Relaxed structures from a DFT study of gaseous Ta(NEtMe)2; name: bis(ethylmethylamido)tantalum

They can include metastable forms and fragments. An ion may have rearranged or come apart. Learned potentials proposed many of the starting structures.

The neutral form of Ta(NEtMe)2 (6 C, 16 H, 2 N and 1 Ta atoms, doublet), relaxed in ωB97X-D3(BJ):
25
pbc="F F F"
Ta 0.188 -1.02 0.077
C 2.031 1.862 -0.623
C 2.744 0.564 -0.971
N 1.938 -0.597 -0.659
C 2.572 -1.873 -0.963
H 1.087 1.952 -1.184
H 1.796 1.901 0.453
H 2.663 2.729 -0.87
H 3.002 0.554 -2.048
H 3.704 0.503 -0.421
H 3.5 -2.023 -0.383
H 2.795 -1.979 -2.04
H 1.893 -2.713 -0.697
C -3.605 -0.853 0.432
C -2.29 -0.884 1.207
N -1.281 0.066 0.741
C -1.589 1.464 0.922
H -4.295 -1.627 0.806
H -3.425 -1.032 -0.639
H -4.108 0.121 0.535
H -2.469 -0.745 2.29
H -1.859 -1.911 1.121
H -1.822 1.688 1.98
H -0.722 2.071 0.626
H -2.451 1.784 0.309

The cation of Ta(NEtMe)2 (6 C, 16 H, 2 N and 1 Ta atoms, charge +1, triplet), relaxed in ωB97X-D3(BJ):
25
pbc="F F F"
Ta -0.003 -0.047 0.536
C 2.334 0.083 1.821
C 2.781 0.422 0.402
N 1.593 0.407 -0.452
C 1.845 0.757 -1.843
H 1.638 0.847 2.233
H 3.167 0.034 2.535
H 1.856 -0.924 1.874
H 3.261 1.416 0.382
H 3.521 -0.315 0.046
H 0.905 0.78 -2.408
H 2.522 0.024 -2.312
H 2.311 1.754 -1.91
C -2.356 -0.398 1.75
C -2.785 -0.485 0.288
N -1.587 -0.32 -0.536
C -1.822 -0.419 -1.969
H -3.198 -0.474 2.451
H -1.879 0.584 1.984
H -1.665 -1.223 2.03
H -3.262 -1.459 0.087
H -3.522 0.303 0.057
H -2.495 0.385 -2.31
H -2.285 -1.389 -2.217
H -0.875 -0.343 -2.519

The anion of Ta(NEtMe)2 (6 C, 16 H, 2 N and 1 Ta atoms, charge -1, triplet), relaxed in ωB97X-D3(BJ):
25
pbc="F F F"
Ta -0.135 -1.374 -0.143
C 1.967 1.359 -0.747
C 2.669 0.016 -0.917
N 1.778 -1.093 -0.723
C 2.415 -2.383 -0.874
H 1.13 1.447 -1.459
H 1.545 1.448 0.267
H 2.668 2.195 -0.914
H 3.127 -0.028 -1.932
H 3.524 -0.039 -0.205
H 3.244 -2.54 -0.15
H 2.819 -2.539 -1.898
H 1.674 -3.19 -0.693
C -2.112 2.036 0.826
C -1.733 0.742 1.56
N -1.703 -0.432 0.725
C -3.004 -0.928 0.327
H -2.099 2.902 1.513
H -3.12 1.973 0.384
H -1.399 2.224 0.008
H -0.728 0.868 2.001
H -2.432 0.592 2.414
H -3.589 -0.208 -0.283
H -2.88 -1.837 -0.291
H -3.625 -1.212 1.204
